Relaxed point defects in BiVO4 (Pbcn)

Each is one defect in a periodic cell, named by the atoms that it adds and removes. Nearby atoms may have rearranged, and its site needn't be the most stable one. Unless it was free, the lattice is the bulk crystal's, which may come from another functional.

Bi in place of one O atom (Bi17O63V16, charge +4, atomic moments summing to 0.9 μB), loosely relaxed in r2SCAN:
96
Lattice="0 0 -10.6134 10.0459 0 -5.3067 0 -11.9791 0" pbc="T T T"
V 7.526 -1.244 -14.559
V 9.701 -6.904 -14.055
O 6.394 -6.413 -13.767
O 6.261 -0.372 -13.689
O 8.29 -2.332 -13.506
O 9.294 -8.375 -13.404
O 5.855 -3.553 -13.074
O 6.751 -9.666 -12.969
O 8.906 -5.688 -12.98
O 8.795 -11.632 -12.71
Bi 2.842 -7.168 -12.111
V 5.127 -4.624 -11.973
Bi 5.028 -1.354 -11.956
V 7.494 -10.722 -11.873
V 2.549 -10.848 -11.799
Bi 7.358 -7.51 -11.801
Bi 10.042 -1.516 -11.838
O 1.465 -5.472 -11.207
O 6.383 -5.504 -11.118
O 1.21 -11.674 -10.98
O 6.235 -11.59 -10.988
O 4.288 -3.64 -10.88
O 8.215 -9.65 -10.779
O 9.269 -3.712 -10.85
O 3.054 -9.631 -10.74
O 5.674 -8.257 -10.431
O 1.758 -2.369 -10.414
O 6.75 -2.319 -10.351
O 3.692 -0.322 -10.267
O 8.767 -6.453 -10.168
O 3.819 -6.283 -10.24
O 8.808 -0.455 -10.139
Bi 2.56 -4.513 -9.439
Bi 10.037 -10.694 -9.326
V 4.962 -7.217 -9.274
V 2.492 -1.283 -9.343
V 7.482 -1.262 -9.263
Bi 4.975 -10.573 -9.245
Bi 7.566 -4.524 -9.241
Bi 0.011 -10.81 -9
O 1.334 -6.649 -8.593
O 6.272 -6.368 -8.465
O 6.235 -0.355 -8.352
O 3.338 -2.302 -8.309
O 1.206 -0.533 -8.329
O 4.223 -8.28 -8.18
O 8.213 -2.318 -8.156
O 9.361 -8.302 -8.03
O 6.703 -9.656 -7.842
O 5.734 -3.695 -7.752
O 1.746 -9.762 -7.654
O 0.809 -3.696 -7.668
O 3.742 -5.633 -7.578
O 3.79 -11.591 -7.518
O 8.81 -11.552 -7.507
O 8.767 -5.596 -7.534
V 7.442 -10.719 -6.742
Bi 7.326 -7.352 -6.698
V 4.964 -4.729 -6.671
Bi 10.009 -1.456 -6.66
Bi 2.593 -7.467 -6.622
V 0.043 -4.735 -6.609
Bi 4.996 -1.382 -6.641
V 2.54 -10.766 -6.55
O 1.281 -5.615 -5.762
O 6.302 -5.54 -5.755
O 1.243 -11.652 -5.692
O 6.246 -11.559 -5.749
O 8.24 -9.576 -5.706
O 4.216 -3.669 -5.571
O 3.274 -9.64 -5.512
O 9.309 -3.805 -5.482
O 5.778 -8.283 -5.153
O 9.119 -6.819 -5.074
O 1.771 -2.347 -5.104
O 6.777 -2.342 -5.052
O 0.756 -8.311 -5.017
O 3.781 -6.353 -4.932
O 3.757 -0.336 -4.883
O 8.786 -0.38 -4.795
Bi 2.554 -4.484 -4.081
Bi 7.407 -4.318 -4.075
Bi 5.028 -10.526 -3.981
V 0.032 -7.234 -3.975
V 5.095 -7.189 -4.045
V 2.503 -1.257 -4.009
O 1.311 -6.37 -3.133
O 1.195 -0.492 -3.069
O 3.297 -2.301 -2.951
O 4.326 -8.253 -2.944
O 0.656 -3.597 -2.454
O 3.902 -5.469 -2.354
O 1.622 -9.837 -2.299
O 3.835 -11.514 -2.199
V 0.032 -4.737 -1.372
Bi 0.287 -8.772 -0.822

Bi in place of one V atom (Bi17O64V15, charge -2), loosely relaxed in r2SCAN:
96
Lattice="0 0 -10.6134 10.0459 0 -5.3067 0 -11.9791 0" pbc="T T T"
Bi 10.04 -7.135 -14.595
O 6.383 -6.443 -13.788
O 6.236 -0.417 -13.712
O 8.294 -2.318 -13.533
O 9.099 -8.629 -13.336
O 5.745 -3.646 -13.066
O 6.65 -9.741 -12.979
O 8.832 -5.572 -12.941
O 8.753 -11.631 -12.836
Bi 7.573 -7.602 -12.006
V 2.538 -10.768 -11.949
V 7.508 -10.769 -11.933
Bi 2.47 -7.603 -11.875
V 5.021 -4.702 -11.942
Bi 5.021 -1.45 -11.942
O 6.283 -5.59 -11.119
O 1.295 -11.632 -11.044
O 6.26 -11.645 -11.026
O 3.396 -9.74 -10.904
O 1.207 -5.575 -10.941
O 9.326 -3.8 -10.917
O 8.224 -9.697 -10.821
O 4.299 -3.647 -10.818
O 0.955 -8.626 -10.534
O 6.842 -2.312 -10.452
O 5.732 -8.326 -10.386
O 1.75 -2.318 -10.351
O 8.709 -6.498 -10.261
O 3.81 -0.415 -10.17
O 8.823 -0.367 -10.159
O 3.659 -6.445 -10.096
Bi 7.625 -4.613 -9.48
Bi 5.05 -10.589 -9.276
Bi 0.002 -10.383 -9.285
V 5.005 -7.265 -9.286
V 10.043 -7.219 -9.288
V 2.51 -1.253 -9.279
V 7.547 -1.267 -9.315
Bi 2.576 -4.546 -9.232
O 6.306 -6.344 -8.492
O 6.269 -0.428 -8.409
O 1.256 -0.426 -8.346
O 9.291 -8.29 -8.21
O 3.3 -2.301 -8.198
O 8.336 -2.296 -8.237
O 4.336 -8.304 -8.14
O 1.404 -6.046 -7.953
O 1.761 -9.617 -7.752
O 8.816 -5.605 -7.769
O 6.818 -9.699 -7.748
O 0.818 -3.55 -7.696
O 5.805 -3.543 -7.722
O 3.79 -11.539 -7.53
O 8.858 -11.54 -7.487
O 3.831 -5.53 -7.5
Bi 7.483 -7.276 -6.788
V 2.484 -10.692 -6.662
V 0.129 -4.785 -6.745
Bi 0.007 -1.415 -6.665
V 7.564 -10.69 -6.604
V 5.02 -4.577 -6.637
Bi 5.022 -1.41 -6.634
Bi 10.042 -1.415 -6.601
Bi 2.557 -7.28 -6.486
V 9.912 -4.784 -6.525
O 1.189 -11.543 -5.78
O 6.206 -5.53 -5.77
O 6.259 -11.541 -5.737
O 4.238 -3.541 -5.552
O 9.229 -3.545 -5.575
O 3.226 -9.7 -5.516
O 8.285 -9.613 -5.514
O 1.226 -5.606 -5.507
O 8.636 -6.033 -5.328
O 0.751 -8.29 -5.059
O 5.707 -8.304 -5.129
O 6.745 -2.301 -5.073
O 1.707 -2.297 -5.032
O 3.777 -0.431 -4.861
O 8.792 -0.427 -4.921
O 3.733 -6.348 -4.778
Bi 0.001 -10.574 -3.979
Bi 4.995 -10.59 -3.991
V 5.036 -7.265 -3.984
Bi 7.464 -4.541 -4.037
V 2.498 -1.268 -3.955
V 7.536 -1.252 -3.992
Bi 2.415 -4.613 -3.789
O 1.225 -0.366 -3.109
O 1.332 -6.497 -3.01
O 4.313 -8.327 -2.882
O 3.201 -2.314 -2.819
O 1.818 -9.696 -2.445
O 0.718 -3.801 -2.354
O 3.786 -11.643 -2.244
O 3.758 -5.59 -2.151

Bi in place of one V atom (Bi17O64V15, charge -1, atomic moments summing to 0.9 μB), loosely relaxed in r2SCAN:
96
Lattice="0 0 -10.6134 10.0459 0 -5.3067 0 -11.9791 0" pbc="T T T"
Bi 10.045 -10.44 -14.594
Bi 10.041 -7.151 -14.595
O 6.35 -6.425 -13.748
O 6.247 -0.407 -13.704
O 8.3 -2.315 -13.536
O 9.107 -8.567 -13.361
O 5.741 -3.648 -13.064
O 6.686 -9.718 -12.99
O 8.863 -5.624 -12.972
O 8.778 -11.605 -12.837
Bi 7.56 -7.55 -11.98
V 2.532 -10.753 -11.948
V 7.513 -10.754 -11.934
Bi 2.486 -7.553 -11.904
V 5.022 -4.703 -11.942
Bi 5.022 -1.431 -11.942
O 6.3 -5.575 -11.107
O 1.268 -11.606 -11.044
O 6.256 -11.625 -11.031
O 9.28 -3.783 -10.951
O 3.358 -9.717 -10.892
O 1.18 -5.625 -10.909
O 8.24 -9.68 -10.834
O 4.303 -3.648 -10.821
O 0.936 -8.566 -10.522
O 5.741 -8.326 -10.396
O 6.828 -2.311 -10.433
O 1.744 -2.315 -10.348
O 8.748 -6.449 -10.239
O 3.797 -0.407 -10.18
O 8.819 -0.369 -10.174
O 3.693 -6.427 -10.134
Bi 7.577 -4.6 -9.423
Bi 5.042 -10.59 -9.279
V 5.01 -7.265 -9.3
V 10.044 -7.237 -9.288
Bi 2.59 -4.544 -9.256
V 2.51 -1.252 -9.279
V 7.549 -1.267 -9.309
O 6.308 -6.361 -8.485
O 1.253 -0.409 -8.354
O 6.267 -0.427 -8.405
O 4.32 -8.299 -8.155
O 9.276 -8.29 -8.208
O 3.298 -2.298 -8.2
O 8.341 -2.305 -8.242
O 1.427 -6.152 -8.069
O 6.804 -9.698 -7.743
O 1.759 -9.623 -7.739
O 8.765 -5.57 -7.668
O 0.838 -3.597 -7.7
O 5.8 -3.575 -7.731
O 8.845 -11.556 -7.5
O 3.792 -11.547 -7.532
O 3.815 -5.54 -7.501
Bi 7.456 -7.333 -6.751
V 2.49 -10.701 -6.657
V 0.107 -4.771 -6.719
Bi 0.006 -1.4 -6.661
V 7.555 -10.701 -6.611
V 5.021 -4.603 -6.635
Bi 5.021 -1.406 -6.634
Bi 10.041 -1.399 -6.607
Bi 2.586 -7.334 -6.518
V 9.936 -4.773 -6.549
O 1.201 -11.557 -5.768
O 6.228 -5.539 -5.768
O 6.254 -11.549 -5.736
O 1.278 -5.571 -5.603
O 9.205 -3.597 -5.569
O 3.239 -9.698 -5.525
O 8.284 -9.623 -5.529
O 4.243 -3.574 -5.541
O 8.616 -6.151 -5.203
O 0.768 -8.288 -5.062
O 5.724 -8.298 -5.114
O 6.746 -2.3 -5.07
O 1.703 -2.304 -5.029
O 3.778 -0.427 -4.865
O 8.792 -0.409 -4.915
O 3.734 -6.361 -4.784
Bi 0 -10.583 -3.98
Bi 5.001 -10.59 -3.99
V 5.033 -7.265 -3.968
Bi 7.455 -4.544 -4.013
V 2.496 -1.267 -3.961
V 7.534 -1.252 -3.992
Bi 2.466 -4.6 -3.845
O 1.226 -0.369 -3.095
O 1.295 -6.449 -3.03
O 4.304 -8.326 -2.872
O 3.216 -2.312 -2.839
O 1.804 -9.681 -2.435
O 0.764 -3.784 -2.316
O 3.79 -11.624 -2.238
O 3.744 -5.576 -2.163
